Relaxed crystal structures

AlSi3C3N (R3m), relaxed in HSE06:
{"group": "R3m", "cell": {"a": 3.077, "c": 30.228}, "sites": [["Al", "3a", 0, 0, 0], ["C", "3a", 0, 0, 0.0649], ["Si", "3a", 0, 0, 0.7514], ["C", "3a", 0, 0, 0.8145], ["Si", "3a", 0, 0, 0.5012], ["C", "3a", 0, 0, 0.5643], ["Si", "3a", 0, 0, 0.2508], ["N", "3a", 0, 0, 0.3096]]}

AlSi3C3N (Pmn21), relaxed in HSE06:
{"group": "Pmn2_1", "cell": {"a": 3.078, "b": 12.296, "c": 4.363}, "sites": [["Al", "2a", 0, 0.0633, 0], ["Si", "2a", 0, 0.3129, -0.0275], ["Si", "2a", 0, 0.5628, -0.0271], ["Si", "2a", 0, 0.8109, -0.0175], ["N", "2a", 0, 0.9341, 0.7589], ["C", "2a", 0, 0.1893, 0.7215], ["C", "2a", 0, 0.4381, 0.7229], ["C", "2a", 0, 0.6886, 0.7224]]}

Be2SiON2 (I-4m2), relaxed in HSE06:
{"group": "I-4m2", "cell": {"a": 2.821, "c": 11.741}, "sites": [["Si", "2a", 0, 0, 0], ["N", "4f", 0, 0.5, 0.0862], ["Be", "4e", 0, 0, 0.3271], ["O", "2d", 0, 0.5, 0.75]]}

Be4SiO3N2 (I-4m2), relaxed in HSE06:
{"group": "I-4m2", "cell": {"a": 2.776, "c": 19.232}, "sites": [["Si", "2a", 0, 0, 0], ["N", "4f", 0, 0.5, 0.0534], ["Be", "4e", 0, 0, 0.3931], ["O", "4f", 0, 0.5, 0.8452], ["Be", "4e", 0, 0, 0.2024], ["O", "2c", 0, 0.5, 0.25]]}
